Relaxed structures: Im-3m Li(110) on Pnma Ni2Si(101)

15 cells of Li(110) on 4 of Ni2Si(101), with [3-3-5] along [1-2-1]; the film is strained by +0.4% and −1.6% in the plane and +0.8% along its normal. The learned potential PET-MAD placed the film on the substrate, for up to three pairs of terminations. DFT then relaxed up to 6 Å on each side of the interface, with the rest of the substrate held and the rest of the film rigid, and the same atoms of each slab alone.

The interface (Li75Ni96Si48), relaxed in r2SCAN+rVV10:
219
Lattice="7.396 8.5488 0 -7.396 8.5488 0 0 0 35.84" pbc="T T F"
Si 0.926 2.954 6.754
Si -2.772 11.503 6.754
Si 0.926 11.503 6.754
Si 4.624 11.503 6.754
Ni -0.923 1.335 7.035
Ni -4.62 9.884 7.035
Ni -0.923 9.884 7.035
Ni 2.775 9.884 7.035
Ni -4.618 7.258 7.322
Ni -0.92 7.258 7.322
Ni 2.778 7.258 7.322
Ni -0.92 15.807 7.322
Ni -2.773 5.243 7.351
Ni 0.925 5.243 7.351
Si -6.467 8.526 7.378
Si -2.769 8.526 7.378
Si 0.929 8.526 7.378
Si 4.627 8.526 7.378
Ni -2.773 13.792 7.351
Ni 0.925 13.792 7.351
Ni -0.924 3.58 7.89
Ni 2.774 3.58 7.89
Ni -0.924 12.129 7.89
Ni 2.774 12.129 7.89
Ni 0.924 1.874 8.787
Si -4.621 5.613 8.836
Si -0.923 5.613 8.836
Si 2.775 5.613 8.836
Ni -2.774 10.422 8.787
Ni 0.924 10.422 8.787
Ni 4.622 10.422 8.787
Si -0.923 14.162 8.836
Ni -2.773 6.948 9.149
Ni 0.925 6.948 9.149
Ni 4.623 6.948 9.149
Ni 0.925 15.497 9.149
Ni -4.623 8.796 9.261
Ni -0.925 8.796 9.261
Ni 2.773 8.796 9.261
Ni 6.471 8.796 9.261
Ni -2.772 4.3 9.636
Ni 0.926 4.3 9.636
Ni -2.772 12.848 9.636
Ni 0.926 12.848 9.636
Si -0.924 2.557 9.944
Si -4.622 11.106 9.944
Si -0.925 11.106 9.944
Si 2.773 11.106 9.944
Si -6.471 8.69 10.627
Si -2.773 8.69 10.627
Si 0.924 8.69 10.627
Si 4.622 8.69 10.627
Ni -4.623 6.946 10.909
Ni -0.925 6.946 10.909
Ni 2.773 6.946 10.909
Ni -0.925 15.495 10.909
Ni 0.923 2.444 11.31
Ni -0.924 4.376 11.346
Ni 2.774 4.376 11.346
Ni -2.775 10.993 11.31
Ni 0.923 10.993 11.31
Ni 4.621 10.993 11.31
Ni -0.924 12.925 11.346
Ni 2.774 12.925 11.346
Si -2.773 5.721 11.517
Si 0.925 5.721 11.517
Si 4.623 5.721 11.517
Si 0.925 14.27 11.517
Ni -4.622 9.335 11.813
Ni -0.924 9.335 11.813
Ni 2.773 9.335 11.813
Ni 6.471 9.335 11.813
Ni -6.474 7.715 12.696
Ni -2.781 7.716 12.703
Ni 0.927 7.714 12.703
Ni 4.628 7.71 12.693
Si -0.923 2.76 12.979
Si -4.614 11.315 12.974
Si -0.923 11.316 12.988
Si 2.766 11.316 12.988
Ni -2.784 4.136 13.167
Ni 0.933 4.133 13.16
Ni -4.648 6.064 13.246
Ni -0.932 6.058 13.221
Ni 2.796 6.056 13.236
Ni -2.76 12.692 13.155
Ni 0.918 12.697 13.158
Ni -0.919 14.608 13.258
Ni 0.939 1.565 13.694
Ni -2.774 10.133 13.713
Ni 0.922 10.131 13.704
Ni 4.62 10.111 13.682
Si -4.63 8.367 13.908
Si -0.927 8.371 13.9
Si 2.778 8.365 13.898
Si 6.475 8.355 13.899
Si -2.793 5.913 14.578
Si 0.933 5.908 14.562
Si 4.638 5.859 14.635
Si 0.912 14.414 14.652
Ni -0.925 4.11 14.858
Ni 2.805 4.094 14.874
Ni -0.917 12.657 14.9
Ni 2.74 12.672 14.888
Ni -6.484 8.175 15.306
Ni -2.771 8.183 15.288
Ni 0.929 8.184 15.283
Ni 4.623 8.161 15.278
Ni -0.922 1.485 15.424
Ni -0.912 10.045 15.448
Ni 2.77 10.056 15.432
Ni -4.619 10.013 15.476
Ni -0.923 6.533 15.725
Si 4.623 11.369 15.742
Si 0.928 2.801 15.754
Ni 2.773 6.527 15.759
Ni -4.633 6.564 15.795
Si -2.772 11.357 15.818
Si 0.94 11.377 15.835
Ni -0.93 15.086 15.838
Ni 0.931 4.87 16.55
Ni -2.794 4.888 16.569
Ni -2.763 13.43 16.671
Ni 0.908 13.453 16.704
Si -0.907 8.421 17.066
Si 2.762 8.447 17.06
Si 6.466 8.482 17.123
Ni -0.941 3.223 17.195
Ni 2.76 3.232 17.228
Si -4.622 8.449 17.176
Ni -0.904 11.755 17.233
Ni 2.818 11.792 17.241
Ni 4.622 9.753 17.305
Ni 0.921 1.234 17.372
Ni -2.754 9.721 17.364
Ni 0.937 9.729 17.379
Ni 0.899 7.08 17.547
Ni -2.717 7.09 17.555
Ni 4.563 7.14 17.591
Ni 0.906 15.721 17.64
Si -0.918 5.424 17.742
Si -4.619 5.515 17.848
Si 2.741 5.473 17.811
Si -0.95 14.048 17.936
Li 0.915 11.907 18.947
Li -2.611 11.954 18.889
Li 0.945 4.008 19.095
Li -2.812 4.28 19.177
Li 3.062 10.121 19.218
Li -4.498 10.295 19.21
Li -1.152 1.935 19.252
Li -0.944 9.764 19.272
Li 2.323 7.533 19.508
Li -0.776 7.074 19.614
Li -3.857 7.473 19.637
Li 5.904 7.734 19.562
Li -6.442 8.715 19.638
Li 4.379 5.682 19.763
Li 0.965 14.421 19.787
Li -0.957 4.227 21.843
Li 1.273 9.398 21.831
Li -1.077 11.347 21.838
Li 1.374 2.358 21.885
Li 1.415 5.999 21.891
Li -3.4 9.425 21.924
Li -3.438 5.853 21.978
Li 4.077 10.94 21.96
Li 1.666 12.642 22.048
Li -0.99 14.443 22.016
Li 3.945 7.706 22.055
Li 6.463 9.246 22.117
Li -3.73 12.698 22.057
Li -5.843 7.609 22.168
Li -1.125 7.687 22.252
Li -1.02 2.495 24.492
Li -3.486 4.205 24.492
Li 1.445 4.205 24.492
Li -1.02 5.915 24.492
Li 3.91 5.915 24.492
Li -3.486 7.625 24.492
Li 1.445 7.625 24.492
Li 6.376 7.625 24.492
Li -5.951 9.335 24.492
Li -1.02 9.335 24.492
Li 3.91 9.335 24.492
Li -3.486 11.044 24.492
Li 1.445 11.044 24.492
Li -1.02 12.754 24.492
Li 1.445 14.464 24.492
Li 1.442 2.499 26.922
Li -1.023 4.208 26.922
Li -3.488 5.918 26.922
Li 1.442 5.918 26.922
Li -5.953 7.628 26.922
Li -1.023 7.628 26.922
Li 3.908 7.628 26.922
Li -3.488 9.338 26.922
Li 1.442 9.338 26.922
Li 6.373 9.338 26.922
Li -1.023 11.047 26.922
Li 3.908 11.047 26.922
Li -3.488 12.757 26.922
Li 1.442 12.757 26.922
Li -1.023 14.467 26.922
Li -1.03 2.501 29.299
Li -3.496 4.21 29.299
Li 1.435 4.21 29.299
Li -1.03 5.92 29.299
Li 3.9 5.92 29.299
Li -3.496 7.63 29.299
Li 1.435 7.63 29.299
Li 6.366 7.63 29.299
Li -5.961 9.339 29.299
Li -1.03 9.34 29.299
Li 3.9 9.339 29.299
Li -3.496 11.049 29.299
Li 1.435 11.049 29.299
Li -1.03 12.759 29.299
Li 1.435 14.469 29.299

The strained slab of Im-3m Li(110) alone (Li75), relaxed in r2SCAN+rVV10:
75
Lattice="7.396 8.5488 0 -7.396 8.5488 0 0 0 23.04" pbc="T T F"
Li -1.316 2.512 6.722
Li 1.149 4.232 6.725
Li -1.33 5.929 6.719
Li 3.627 5.949 6.735
Li -3.795 7.638 6.708
Li 1.138 7.637 6.732
Li 6.093 7.638 6.729
Li -1.332 9.349 6.718
Li 3.617 9.341 6.727
Li -6.245 9.354 6.725
Li 1.143 11.038 6.721
Li -3.791 11.075 6.718
Li -1.324 12.741 6.724
Li 3.602 12.759 6.717
Li 1.141 14.469 6.713
Li 1.291 2.506 9.101
Li -1.171 4.223 9.099
Li -3.636 5.931 9.092
Li 1.302 5.922 9.107
Li -6.112 7.636 9.092
Li -1.162 7.637 9.099
Li 3.759 7.639 9.113
Li -3.638 9.342 9.097
Li 1.305 9.347 9.104
Li 6.215 9.346 9.106
Li -1.161 11.041 9.103
Li 3.766 11.058 9.099
Li -3.625 12.763 9.101
Li 1.294 12.766 9.097
Li -1.178 14.471 9.098
Li -1.026 2.502 11.526
Li -3.491 4.212 11.526
Li 1.44 4.212 11.526
Li -1.026 5.922 11.526
Li 3.905 5.921 11.526
Li -3.491 7.631 11.526
Li 1.44 7.631 11.526
Li 6.37 7.631 11.526
Li -5.956 9.341 11.526
Li -1.026 9.341 11.526
Li 3.905 9.341 11.526
Li -3.491 11.051 11.526
Li 1.44 11.051 11.526
Li -1.026 12.761 11.526
Li 1.44 14.47 11.526
Li 1.437 2.505 13.956
Li -1.028 4.215 13.956
Li -3.493 5.925 13.956
Li 1.437 5.925 13.956
Li -5.959 7.634 13.956
Li -1.028 7.634 13.956
Li 3.903 7.634 13.956
Li -3.493 9.344 13.956
Li 1.437 9.344 13.956
Li 6.368 9.344 13.956
Li -1.028 11.054 13.956
Li 3.903 11.054 13.956
Li -3.493 12.764 13.956
Li 1.437 12.764 13.956
Li -1.028 14.473 13.956
Li -1.036 2.507 16.332
Li -3.501 4.217 16.332
Li 1.43 4.217 16.332
Li -1.036 5.926 16.332
Li 3.895 5.926 16.332
Li -3.501 7.636 16.332
Li 1.43 7.636 16.332
Li 6.36 7.636 16.332
Li -5.966 9.346 16.332
Li -1.036 9.346 16.332
Li 3.895 9.346 16.332
Li -3.501 11.056 16.332
Li 1.43 11.056 16.332
Li -1.036 12.766 16.332
Li 1.43 14.475 16.332

The interface (Li75Ni96Si48), relaxed in r2SCAN+rVV10:
219
Lattice="7.396 8.5488 0 -7.396 8.5488 0 0 0 35.84" pbc="T T F"
Ni 0.926 1.71 6.852
Ni -2.772 10.259 6.852
Ni 0.926 10.259 6.852
Ni 4.624 10.259 6.852
Si -4.622 5.544 7.066
Si -0.924 5.544 7.066
Si 2.774 5.544 7.066
Si -0.924 14.093 7.066
Ni -2.773 6.783 7.233
Ni 0.925 6.783 7.233
Ni 4.623 6.783 7.233
Ni -4.62 8.666 7.175
Ni -0.922 8.666 7.175
Ni 2.776 8.666 7.175
Ni 6.474 8.666 7.175
Ni 0.925 15.332 7.233
Ni -2.773 4.254 7.477
Ni 0.925 4.254 7.477
Ni -2.773 12.803 7.477
Ni 0.925 12.803 7.477
Si -0.922 2.715 7.564
Si -4.62 11.264 7.564
Si -0.922 11.264 7.564
Si 2.776 11.264 7.564
Si -6.47 8.677 8.499
Si -2.772 8.677 8.499
Si 0.926 8.677 8.499
Si 4.624 8.677 8.499
Ni -4.622 6.991 8.957
Ni -0.925 6.991 8.957
Ni 2.774 6.991 8.957
Ni -0.924 15.54 8.957
Ni 0.925 2.457 9.205
Ni -2.773 11.006 9.205
Ni 0.925 11.006 9.205
Ni 4.623 11.006 9.205
Ni -0.924 4.326 9.255
Ni 2.774 4.326 9.255
Ni -0.924 12.875 9.255
Ni 2.774 12.875 9.255
Si -2.772 5.678 9.402
Si 0.926 5.678 9.402
Si 4.624 5.678 9.402
Si 0.926 14.226 9.402
Ni -4.622 9.341 9.746
Ni -0.924 9.341 9.746
Ni 2.774 9.341 9.746
Ni 6.472 9.341 9.746
Ni -6.472 7.662 10.607
Ni -2.774 7.662 10.607
Ni 0.924 7.662 10.607
Ni 4.622 7.662 10.607
Si -0.924 2.738 10.908
Si -4.622 11.287 10.908
Si -0.924 11.287 10.908
Si 2.774 11.287 10.908
Ni -2.773 4.089 11.097
Ni 0.925 4.089 11.097
Ni -2.773 12.638 11.097
Ni 0.925 12.638 11.097
Ni -4.624 5.996 11.182
Ni -0.926 5.996 11.182
Ni 2.772 5.996 11.182
Ni -0.926 14.545 11.182
Ni 0.924 1.487 11.518
Ni -2.774 10.036 11.518
Ni 0.924 10.036 11.518
Ni 4.622 10.036 11.518
Si -4.622 8.341 11.784
Si -0.924 8.341 11.784
Si 2.773 8.341 11.784
Si 6.471 8.341 11.784
Si -2.779 5.845 12.581
Si 0.924 5.841 12.583
Si 4.626 5.845 12.582
Si 0.923 14.402 12.582
Ni -0.915 4.112 12.83
Ni 2.764 4.113 12.83
Ni -0.934 12.681 12.819
Ni 2.783 12.681 12.819
Ni 0.924 8.144 13.136
Ni -6.472 8.145 13.174
Ni -2.776 8.143 13.159
Ni 4.625 8.142 13.159
Ni -0.931 10.099 13.243
Ni 2.78 10.098 13.244
Ni -0.92 1.52 13.277
Ni -4.628 10.069 13.277
Si 0.924 11.456 13.448
Si 0.925 2.862 13.499
Si -2.782 11.433 13.478
Si 4.63 11.432 13.478
Ni -4.624 6.491 13.801
Ni -0.929 6.485 13.773
Ni 2.777 6.486 13.774
Ni -0.925 15.04 13.803
Ni -2.768 4.845 14.64
Ni -2.78 13.395 14.641
Ni 0.923 13.4 14.636
Ni 0.925 4.843 14.653
Si -0.936 8.495 14.873
Si 2.783 8.495 14.874
Si -4.631 8.479 14.956
Si 6.478 8.478 14.957
Ni -2.809 9.829 15.112
Ni 0.924 9.849 15.06
Ni 4.656 9.828 15.112
Ni -0.923 11.764 15.13
Ni 2.768 11.764 15.128
Ni 0.923 1.262 15.161
Ni -0.916 3.199 15.167
Ni 2.767 3.199 15.167
Ni 0.923 7.238 15.408
Ni -2.77 7.217 15.468
Ni 4.616 7.217 15.47
Ni 0.924 15.745 15.492
Si -4.641 5.473 15.917
Si -0.907 5.521 15.898
Si 2.756 5.521 15.898
Si -0.908 14.018 15.92
Si 0.924 3.032 16.655
Si 0.924 11.478 16.735
Si -2.819 11.554 16.686
Si 4.667 11.562 16.674
Ni -0.976 9.932 16.76
Ni 2.824 9.934 16.761
Ni -0.936 1.378 16.946
Ni -4.617 9.928 16.943
Ni -0.878 7.447 17.149
Ni 2.723 7.448 17.149
Ni -2.769 5.44 17.193
Ni 4.617 5.44 17.198
Ni -4.62 7.359 17.215
Si 0.923 8.781 17.24
Ni -0.929 15.906 17.214
Ni 0.923 5.607 17.267
Ni 0.924 13.986 17.305
Si -6.474 8.62 17.373
Si -2.76 8.604 17.373
Si 4.606 8.602 17.379
Ni -0.857 3.921 17.594
Ni 2.706 3.922 17.591
Ni -0.947 12.341 17.565
Ni 2.797 12.344 17.56
Li 0.889 2.08 19.035
Li -2.503 3.128 19.244
Li -4.297 5.581 19.218
Li -1.605 6.26 19.198
Li 3.477 6.302 19.21
Li -0.915 9.648 19.171
Li 2.755 9.622 19.168
Li -1.235 14.125 19.223
Li 0.916 7.329 19.256
Li -3.052 11.725 19.265
Li 0.938 12.091 19.317
Li 0.931 15.514 19.294
Li -4.362 8.848 19.375
Li 6.202 8.806 19.381
Li 0.953 4.607 19.511
Li -1.434 8.285 21.726
Li 3.51 8.36 21.721
Li -1.261 11.861 21.705
Li 3.263 11.861 21.722
Li -1.423 4.879 21.782
Li 3.517 4.906 21.805
Li -6.385 8.528 21.813
Li 0.993 9.945 21.767
Li 0.999 13.727 21.825
Li 1.095 3.137 21.936
Li -3.923 6.785 21.878
Li -3.751 10.156 21.909
Li 5.868 10.221 21.888
Li -1.444 15.348 21.888
Li 1.061 6.633 21.973
Li 1.081 1.568 24.306
Li -1.385 3.278 24.306
Li -3.85 4.988 24.306
Li 1.08 4.988 24.306
Li -1.385 6.697 24.306
Li 3.546 6.697 24.306
Li -3.85 8.407 24.306
Li 1.08 8.407 24.306
Li 6.011 8.407 24.306
Li -1.385 10.117 24.306
Li 3.546 10.117 24.306
Li -3.85 11.827 24.306
Li 1.08 11.827 24.306
Li -1.385 13.536 24.306
Li 1.08 15.246 24.306
Li 1.078 3.281 26.736
Li -1.387 4.991 26.736
Li 3.543 4.991 26.736
Li -3.853 6.7 26.736
Li 1.078 6.7 26.736
Li -6.318 8.41 26.736
Li -1.387 8.41 26.736
Li 3.543 8.41 26.736
Li -3.853 10.12 26.736
Li 1.078 10.12 26.736
Li 6.009 10.12 26.736
Li -1.387 11.83 26.736
Li 3.543 11.83 26.736
Li 1.078 13.54 26.736
Li -1.387 15.249 26.736
Li 1.071 1.573 29.112
Li -1.395 3.283 29.112
Li -3.86 4.993 29.112
Li 1.071 4.993 29.112
Li -1.395 6.702 29.112
Li 3.536 6.702 29.112
Li -3.86 8.412 29.112
Li 1.071 8.412 29.112
Li 6.001 8.412 29.112
Li -1.395 10.122 29.112
Li 3.536 10.122 29.112
Li -3.86 11.832 29.112
Li 1.07 11.832 29.112
Li -1.395 13.541 29.112
Li 1.07 15.251 29.112

The interface (Li75Ni96Si48), relaxed in r2SCAN+rVV10:
219
Lattice="7.396 8.5488 0 -7.396 8.5488 0 0 0 35.84" pbc="T T F"
Ni -0.925 3.513 6.591
Ni 2.773 3.513 6.591
Ni -0.925 12.062 6.591
Ni 2.773 12.062 6.591
Ni 0.926 1.841 7.261
Ni -2.772 10.39 7.261
Ni 0.927 10.39 7.261
Ni 4.625 10.39 7.261
Si -4.622 5.562 7.551
Si -0.924 5.562 7.551
Si 2.774 5.562 7.551
Si -0.924 14.111 7.551
Ni -4.621 8.69 7.66
Ni -0.923 8.69 7.66
Ni 2.775 8.69 7.66
Ni 6.473 8.69 7.66
Ni -2.773 6.814 7.764
Ni 0.925 6.814 7.764
Ni 4.623 6.814 7.764
Ni 0.925 15.363 7.764
Ni -2.773 4.253 8.026
Ni 0.924 4.253 8.026
Ni -2.773 12.802 8.026
Ni 0.925 12.802 8.026
Si -0.922 2.387 8.428
Si -4.62 10.935 8.428
Si -0.922 10.935 8.428
Si 2.776 10.935 8.428
Si -6.47 8.729 8.982
Si -2.772 8.729 8.982
Si 0.926 8.729 8.982
Si 4.624 8.729 8.982
Ni -4.623 6.994 9.457
Ni -0.925 6.994 9.457
Ni 2.773 6.993 9.457
Ni -0.925 15.542 9.457
Ni 0.925 2.462 9.804
Ni -0.924 4.328 9.781
Ni 2.774 4.328 9.781
Ni -2.773 11.01 9.804
Ni 0.925 11.01 9.804
Ni 4.623 11.01 9.804
Ni -0.924 12.877 9.781
Ni 2.774 12.877 9.781
Si -2.772 5.694 9.941
Si 0.926 5.694 9.941
Si 4.624 5.694 9.941
Si 0.926 14.243 9.941
Ni -4.622 9.342 10.29
Ni -0.923 9.342 10.29
Ni 2.775 9.342 10.29
Ni 6.473 9.342 10.29
Ni -6.472 7.696 11.12
Ni -2.774 7.696 11.12
Ni 0.924 7.696 11.12
Ni 4.622 7.696 11.12
Si -0.924 2.76 11.479
Si -4.622 11.309 11.479
Si -0.924 11.309 11.479
Si 2.774 11.309 11.479
Ni -2.773 4.123 11.644
Ni 0.925 4.123 11.644
Ni -2.773 12.671 11.644
Ni 0.925 12.671 11.644
Ni -4.624 6.021 11.72
Ni -0.926 6.021 11.72
Ni 2.772 6.021 11.72
Ni -0.926 14.57 11.72
Ni 0.924 1.52 12.068
Ni -2.773 10.069 12.068
Ni 0.925 10.069 12.068
Ni 4.622 10.069 12.068
Si -4.622 8.341 12.345
Si -0.924 8.341 12.345
Si 2.773 8.341 12.345
Si 6.471 8.341 12.345
Si -2.772 5.902 13.096
Si 0.922 5.902 13.096
Si 4.621 5.921 13.077
Si 0.924 14.471 13.076
Ni -0.924 4.139 13.38
Ni 2.77 4.14 13.38
Ni -0.924 12.69 13.379
Ni 2.778 12.689 13.38
Ni -6.468 8.214 13.729
Ni -2.771 8.201 13.719
Ni 0.922 8.201 13.719
Ni 4.619 8.214 13.729
Ni -0.924 1.528 13.84
Ni -4.622 10.083 13.843
Ni -0.924 10.085 13.844
Ni 2.773 10.083 13.843
Si 0.926 2.865 14.039
Si -2.771 11.419 14.042
Si 0.923 11.419 14.042
Si 4.621 11.414 14.039
Ni -4.623 6.567 14.275
Ni -0.925 6.553 14.292
Ni 2.774 6.567 14.275
Ni -0.925 15.129 14.265
Ni -2.773 4.854 15.108
Ni 0.924 4.854 15.108
Ni -2.77 13.421 15.066
Ni 0.921 13.422 15.065
Si -4.63 8.51 15.53
Si -0.924 8.506 15.528
Si 2.781 8.51 15.53
Si 6.472 8.515 15.546
Ni 0.919 1.295 15.727
Ni -0.924 3.227 15.731
Ni -2.776 9.833 15.711
Ni 0.928 9.833 15.711
Ni 4.629 9.844 15.727
Ni 2.79 3.245 15.75
Ni -0.923 11.803 15.765
Ni 2.757 11.794 15.751
Ni -2.777 7.231 16.009
Ni 0.928 7.231 16.009
Ni 4.637 7.232 16.024
Ni 0.911 15.78 16.024
Si -4.631 5.533 16.323
Si 2.782 5.532 16.323
Si -0.924 14.098 16.313
Si -0.925 5.511 16.353
Si 0.909 3.096 17.204
Si 4.639 11.645 17.204
Si -2.776 11.553 17.257
Si 0.928 11.551 17.259
Ni -0.925 1.466 17.515
Ni -4.65 10.009 17.493
Ni -0.924 9.99 17.494
Ni 2.803 10.008 17.494
Ni -2.764 13.812 17.55
Ni 0.916 13.809 17.548
Ni -2.795 5.346 17.599
Ni 0.945 5.346 17.598
Ni -0.924 7.337 17.728
Ni -4.637 7.356 17.712
Ni 2.788 7.355 17.713
Ni -0.923 15.873 17.774
Si -2.784 8.656 17.937
Si 0.936 8.656 17.937
Si 4.646 8.649 17.99
Si -6.494 8.651 17.989
Li 2.778 4.135 18.836
Li -0.924 12.663 18.849
Li 2.77 12.681 18.835
Li -0.925 4.375 18.953
Li 0.855 2.329 19.588
Li 4.563 6.5 19.595
Li -2.766 10.73 19.647
Li 0.918 10.731 19.649
Li 4.695 10.875 19.587
Li 0.99 15.05 19.592
Li -2.878 6.663 19.657
Li 1.029 6.661 19.657
Li -4.661 8.845 19.829
Li 2.814 8.844 19.83
Li -0.923 8.756 19.854
Li 6.474 8.722 20.14
Li -3.283 4.91 21.927
Li 1.455 4.929 21.941
Li -0.91 13.924 21.917
Li -0.912 3.216 22.07
Li -0.923 6.705 22.122
Li -3.395 12.165 22.062
Li 1.569 12.151 22.067
Li -5.494 6.987 22.238
Li 3.68 6.997 22.241
Li -3.022 8.691 22.199
Li 1.188 8.687 22.2
Li -5.691 10.196 22.244
Li 3.868 10.189 22.244
Li -0.919 10.611 22.166
Li -0.864 1.768 24.597
Li 1.602 3.478 24.597
Li -0.864 5.187 24.597
Li 4.067 5.187 24.597
Li -3.329 6.897 24.597
Li 1.602 6.897 24.597
Li -5.794 8.607 24.597
Li -0.864 8.607 24.597
Li 4.067 8.607 24.597
Li -3.329 10.317 24.597
Li 1.602 10.317 24.597
Li -0.864 12.026 24.597
Li 4.067 12.026 24.597
Li 1.602 13.736 24.597
Li -0.864 15.446 24.597
Li -0.866 3.481 27.027
Li -3.331 5.191 27.027
Li 1.599 5.191 27.027
Li -5.797 6.9 27.027
Li -0.866 6.9 27.027
Li 4.065 6.9 27.027
Li -3.331 8.61 27.027
Li 1.599 8.61 27.027
Li 6.53 8.61 27.027
Li -5.797 10.32 27.027
Li -0.866 10.32 27.027
Li 4.065 10.32 27.027
Li -3.331 12.03 27.027
Li 1.599 12.03 27.027
Li -0.866 13.739 27.027
Li -0.874 1.773 29.404
Li 1.592 3.483 29.404
Li -0.874 5.192 29.404
Li 4.057 5.192 29.404
Li -3.339 6.902 29.404
Li 1.592 6.902 29.404
Li -5.804 8.612 29.404
Li -0.874 8.612 29.404
Li 4.057 8.612 29.404
Li -3.339 10.322 29.404
Li 1.592 10.322 29.404
Li -0.874 12.031 29.404
Li 4.057 12.031 29.404
Li 1.592 13.741 29.404
Li -0.874 15.451 29.404
